Relaxed point defects in Ba3Y2Hf2Si16N28 (P3m1)

Each is one defect in a periodic cell, named by the atoms that it adds and removes. Nearby atoms may have rearranged, and its site needn't be the most stable one. Unless it was free, the lattice is the bulk crystal's, which may come from another functional.

One interstitial He atom (Ba9HeHf6N84Si48Y6), relaxed in r2SCAN with the lattice free:
154
Lattice="-8.9601 -5.1732 0 8.9601 -5.1731 0 0 0 19.4981" pbc="T T T"
N -2.994 -5.175 0.247
N 2.979 -5.175 0.247
N 8.952 -5.175 0.247
Y 2.979 -8.624 1.393
Y -0.008 -3.451 1.394
Y 5.966 -3.451 1.394
Si -2.994 -5.175 2.174
Si 2.979 -5.175 2.174
Si 8.952 -5.175 2.174
Ba -0.008 -6.9 2.647
Ba 5.966 -6.9 2.647
Ba 2.979 -1.727 2.647
N 1.372 -9.552 2.76
N -2.994 -6.769 2.761
N 2.979 -6.768 2.76
N -4.374 -4.379 2.76
N -1.615 -4.379 2.761
N 1.599 -4.379 2.761
N 4.359 -4.379 2.761
N 7.573 -4.379 2.761
N -0.008 -1.595 2.761
Si 1.551 -9.449 4.473
Si -2.995 -6.975 4.474
Si 2.979 -6.975 4.473
Si -4.553 -4.275 4.473
Si -1.436 -4.275 4.474
Si 1.42 -4.275 4.474
Si 4.538 -4.276 4.474
Si 7.394 -4.275 4.474
Si -0.008 -1.802 4.474
N -1.55 -7.79 4.961
N 1.534 -7.79 4.96
N 4.424 -7.79 4.96
N -5.981 -5.119 4.96
N -0.008 -5.119 4.961
N 5.966 -5.119 4.961
N -1.452 -2.617 4.961
N 1.437 -2.617 4.961
N 4.521 -2.617 4.961
N -2.994 -5.175 5.155
N 2.979 -5.175 5.155
N 8.952 -5.175 5.155
Hf -0.009 -6.899 6.309
Hf 5.967 -6.899 6.309
Hf 2.979 -1.728 6.309
Si -2.994 -5.175 6.975
Si 2.979 -5.175 6.975
Si 8.952 -5.175 6.975
He 2.979 -8.625 7.449
N -0.009 -8.716 7.513
N -4.407 -5.992 7.513
N -1.581 -5.991 7.513
N 1.565 -5.991 7.513
N 4.393 -5.991 7.513
N 7.539 -5.992 7.512
N -2.993 -3.543 7.512
N 2.979 -3.543 7.513
N 1.405 -0.819 7.513
Si -0.008 -8.552 9.188
Si -4.55 -6.074 9.188
Si -1.439 -6.073 9.188
Si 1.423 -6.073 9.188
Si 4.535 -6.073 9.188
Si 7.398 -6.073 9.188
Si -2.994 -3.379 9.188
Si 2.979 -3.38 9.188
Si 1.548 -0.901 9.188
N -1.401 -7.704 9.813
N 1.385 -7.704 9.814
N 4.574 -7.704 9.814
N -5.981 -5.293 9.814
N -0.008 -5.291 9.813
N 5.966 -5.291 9.813
N -1.601 -2.531 9.813
N 1.586 -2.532 9.813
N 4.372 -2.531 9.813
N -2.994 -5.176 9.897
N 2.979 -5.175 9.897
N 8.953 -5.176 9.897
Hf 2.979 -8.625 10.897
Hf -0.008 -3.451 10.895
Hf 5.966 -3.451 10.896
Si -2.994 -5.175 11.73
Si 2.979 -5.175 11.73
Si 8.953 -5.175 11.73
Ba -0.008 -6.9 12.246
Ba 5.966 -6.9 12.246
Ba 2.979 -1.727 12.246
N 1.399 -9.536 12.288
N -2.994 -6.8 12.287
N 2.979 -6.8 12.288
N -4.401 -4.363 12.288
N -1.588 -4.363 12.287
N 1.572 -4.363 12.287
N 4.386 -4.363 12.287
N 7.546 -4.363 12.287
N -0.007 -1.627 12.287
Si 1.556 -9.446 14.011
Si -2.994 -6.981 14.01
Si 2.979 -6.981 14.011
Si -4.558 -4.273 14.011
Si -1.431 -4.273 14.01
Si 1.416 -4.273 14.01
Si 4.543 -4.273 14.01
Si 7.389 -4.273 14.01
Si -0.007 -1.808 14.01
N -1.602 -7.82 14.528
N 1.586 -7.82 14.529
N 4.372 -7.82 14.529
N -5.981 -5.059 14.529
N -0.008 -5.059 14.528
N 5.966 -5.059 14.529
N -1.4 -2.647 14.529
N 1.385 -2.647 14.528
N 4.573 -2.647 14.529
N -2.994 -5.175 14.743
N 2.979 -5.175 14.743
N 8.953 -5.175 14.743
Y -0.008 -6.9 15.923
Y 5.966 -6.9 15.923
Y 2.979 -1.727 15.923
Si -2.994 -5.175 16.681
Si 2.979 -5.175 16.681
Si 8.952 -5.175 16.681
Ba 2.979 -8.624 17.191
Ba -0.008 -3.451 17.191
Ba 5.966 -3.451 17.191
N -0.008 -8.763 17.275
N -4.367 -5.968 17.274
N -1.621 -5.968 17.275
N 1.606 -5.968 17.275
N 4.352 -5.968 17.274
N 7.579 -5.968 17.274
N -2.994 -3.59 17.274
N 2.979 -3.59 17.274
N 1.365 -0.795 17.275
Si -0.008 -8.555 18.984
Si -4.548 -6.072 18.984
Si -1.441 -6.072 18.984
Si 1.426 -6.072 18.984
Si 4.532 -6.072 18.984
Si 7.399 -6.072 18.984
Si -2.994 -3.382 18.984
Si 2.979 -3.382 18.984
Si 1.546 -0.899 18.984
N -1.404 -7.706 19.486
N 1.388 -7.706 19.486
N 4.57 -7.706 19.486
N -5.981 -5.288 19.486
N -0.008 -5.288 19.486
N 5.966 -5.288 19.486
N -1.598 -2.533 19.486
N 1.583 -2.533 19.486
N 4.375 -2.533 19.486
